Relaxed structures: P42/mnm TaO2(101) on Fd-3m MgAl2O4(111)

2 cells of TaO2(101) on 2 of MgAl2O4(111), with [10-1] along [1-10]; the film is strained by −0.2% and −0.2% in the plane and +0.4% along its normal. The learned potential PET-MAD placed the film on the substrate, for up to three pairs of terminations. DFT then relaxed up to 6 Å on each side of the interface, with the rest of the substrate held and the rest of the film rigid, and the same atoms of each slab alone.

The interface (32 Al, 16 Mg, 104 O and 20 Ta atoms), relaxed in r2SCAN+rVV10:
172
Lattice="-2.8502 4.9368 0 -8.5507 -4.9368 0 0 0 44.8" pbc="T T F"
Al -5.713 3.282 6.802
Mg -5.799 -3.348 7.181
Mg -2.748 1.707 7.256
O -4.177 -2.411 7.603
O -2.879 -0.136 7.584
O -4.407 2.514 7.591
O -9.865 -2.407 7.927
O -7.181 -2.414 7.882
O -8.531 -0.075 7.885
O -5.688 0.008 7.918
O -2.866 4.926 7.911
Al -8.509 -3.26 8.782
Al -9.927 -0.804 8.782
Al -7.168 -0.848 8.752
Al -4.369 -0.79 8.889
Al -1.313 -0.759 8.915
Al -5.72 1.55 8.891
O -2.849 -1.643 9.677
O -8.523 -1.63 9.861
O -7.317 -4.224 10.01
O -5.647 -1.461 10.022
O -1.308 0.702 10.016
O -6.938 0.78 10.024
O -4.382 0.762 9.961
O -2.896 3.453 10.017
Mg -5.743 -3.316 10.591
Mg -2.808 1.669 10.64
Al -8.542 -4.932 11.192
Al -5.72 -0.011 11.213
Mg -2.849 -1.645 11.705
Mg -8.552 -1.647 11.754
O -8.551 -3.468 12.434
O -10.129 -0.734 12.434
O -6.972 -0.734 12.434
O -4.429 -0.734 12.434
O -1.272 -0.734 12.434
O -5.7 1.469 12.434
O -5.7 -3.291 12.559
O -2.85 1.646 12.559
Al -7.126 -4.114 13.536
Al -5.7 -1.646 13.536
Al -7.126 0.823 13.536
Al -4.275 0.823 13.536
Al -1.425 0.823 13.536
Al -2.85 3.291 13.536
O -5.7 0 14.511
O 0 0 14.511
O -6.972 -2.557 14.636
O -4.429 -2.557 14.636
O -8.551 0.177 14.636
O -2.85 0.177 14.636
O -4.122 2.38 14.636
O -1.578 2.38 14.636
Mg -8.551 -1.646 15.281
Mg -2.85 -1.646 15.281
Al -5.7 -3.291 15.863
Al -2.85 1.646 15.863
Mg -5.7 0 16.445
Mg 0 0 16.445
O -6.972 -4.026 17.089
O -5.701 -1.823 17.089
O -7.279 0.911 17.089
O -4.122 0.911 17.089
O -1.578 0.911 17.089
O -2.85 3.114 17.089
O -8.551 -1.646 17.214
O -2.85 -1.646 17.214
Al -7.126 -2.468 18.19
Al -4.275 -2.468 18.19
Al -8.551 0 18.19
Al -2.85 0 18.19
Al -4.275 2.468 18.19
Al -1.425 2.468 18.19
O -5.7 -3.291 19.166
O -2.85 1.646 19.166
O -8.551 -3.114 19.291
O -9.823 -0.911 19.291
O -7.279 -0.911 19.291
O -4.122 -0.911 19.291
O -1.578 -0.911 19.291
O -5.7 1.822 19.291
Mg -5.699 0.003 19.942
Mg -0.001 0 19.929
Al -8.562 -1.651 20.517
Al -5.698 3.287 20.46
Mg -5.798 -3.337 21.06
Mg -2.859 1.647 21.092
O -7.049 2.509 21.646
O -2.902 -0.19 21.738
O -9.834 -2.386 21.755
O -7.284 -2.362 21.773
O -8.546 -0.172 21.777
O -4.471 2.519 21.754
O -2.854 4.926 21.884
O -5.611 0.067 21.959
Al -4.303 -0.984 22.742
Al -5.868 1.707 22.789
Al -4.327 4.081 22.829
Al -8.569 -3.281 22.892
Al -9.978 -0.835 22.882
Al -7.189 -0.842 22.92
O -2.923 -1.668 23.757
O -8.586 -1.652 23.857
O -5.678 -1.442 23.91
O -1.312 0.676 23.916
O -2.908 3.408 23.913
O -7.341 -4.207 24.022
O -6.911 0.733 23.988
Mg -5.722 -3.294 24.795
Mg -2.681 1.676 24.847
Al -5.75 -0.213 25.34
O -4.308 0.774 25.518
Ta -3.012 4.755 25.515
O -5.476 -1.848 26.333
O -3.033 3.046 26.395
O -9.924 0.226 26.468
O -6.977 0.583 26.525
O -1.558 0.683 26.46
Ta -8.436 -0.434 27.454
Ta -3.422 1.347 27.483
Ta -7.123 2.327 27.577
O -5.196 2.326 27.915
O -3.931 -0.477 27.994
O -8.333 -2.254 28.064
O -0.55 -0.178 29.122
O -2.24 2.026 29.078
O -6.532 -0.083 29.331
O -4.859 -2.405 29.404
Ta -8.88 -3.304 29.554
Ta -3.995 2.922 29.556
Ta -8.373 0.644 29.787
Ta -4.753 -0.418 29.877
O -7.256 -3.31 30.649
O -9.036 -1.155 30.622
O -2.829 -0.804 30.6
O -4.691 1.553 30.73
O -1.259 1.373 31.578
O -3.148 3.588 31.647
O -5.52 -1.169 31.672
O -7.405 1.037 31.744
Ta -6.222 -2.947 32.308
Ta -9.784 -1.714 32.309
Ta -1.946 -0.478 32.308
Ta -5.509 0.754 32.309
O -7.876 -1.963 33.065
O -9.809 0.212 33.065
O -3.601 0.506 33.065
O -5.534 2.68 33.065
O -5.397 -2.438 34.088
O -1.121 0.031 34.088
O -6.368 0.295 34.083
O -2.092 2.764 34.083
Ta -7.032 -1.357 34.932
Ta -10.755 -0.221 34.933
Ta -2.756 1.111 34.932
Ta -6.48 2.248 34.933
O -7.671 -3.184 35.428
O -3.396 -0.716 35.428
O -8.858 -0.582 35.426
O -4.583 1.887 35.426
O -6.055 -1.066 36.761
O -1.78 1.402 36.761
O -7.215 1.554 36.773
O -2.94 4.023 36.773
Ta -8.346 -3.853 37.195
Ta -4.07 -1.385 37.195
Ta -7.935 -0.322 37.192
Ta -3.66 2.146 37.192
O -8.349 -1.96 37.969
O -4.073 0.509 37.969
O -9.569 0.629 37.971
O -5.293 3.098 37.971

The strained slab of P42/mnm TaO2(101) alone (40 O and 20 Ta atoms), relaxed in r2SCAN+rVV10:
60
Lattice="-2.8502 4.9368 0 -8.5507 -4.9368 0 0 0 25.6" pbc="T T F"
O -2.911 3.079 7.121
O -7.123 0.908 7.167
O -5.93 -1.669 7.768
O -1.644 0.604 7.79
Ta -2.917 4.659 8.159
Ta -4.37 -2.499 8.346
Ta -7.559 -0.557 8.342
Ta -3.345 1.643 8.41
O -9.546 -0.017 8.729
O -8.3 -2.473 8.789
O -5.262 2.482 8.783
O -4.069 -0.101 8.934
O -6.598 -0.339 10.094
O -2.284 2.13 10.079
O -0.463 0.051 10.154
O -4.819 -2.416 10.256
Ta -4.045 3.129 10.434
Ta -8.916 -2.982 10.457
Ta -8.358 0.661 10.471
Ta -4.779 -0.44 10.864
O -7.197 -3.273 11.419
O -9.065 -1.142 11.391
O -2.846 -0.766 11.403
O -4.756 1.547 11.398
O -7.505 1.029 12.475
O -1.299 1.404 12.508
O -3.187 3.599 12.488
O -5.6 -1.185 12.614
Ta -6.256 -2.925 13.139
Ta -9.819 -1.692 13.14
Ta -1.98 -0.456 13.139
Ta -5.543 0.776 13.14
O -7.911 -1.941 13.895
O -9.843 0.234 13.895
O -3.635 0.528 13.895
O -5.568 2.702 13.895
O -5.431 -2.416 14.919
O -1.156 0.053 14.919
O -6.402 0.317 14.913
O -2.126 2.786 14.913
Ta -7.066 -1.335 15.762
Ta -10.79 -0.199 15.764
Ta -2.79 1.133 15.762
Ta -6.514 2.27 15.764
O -7.705 -3.162 16.258
O -3.43 -0.694 16.258
O -8.893 -0.56 16.256
O -4.617 1.909 16.256
O -6.09 -1.044 17.591
O -1.814 1.424 17.591
O -7.249 1.576 17.603
O -2.974 4.045 17.603
Ta -8.38 -3.831 18.025
Ta -4.105 -1.363 18.025
Ta -7.969 -0.3 18.022
Ta -3.694 2.168 18.022
O -8.383 -1.938 18.8
O -4.107 0.531 18.8
O -9.603 0.651 18.802
O -5.327 3.12 18.802
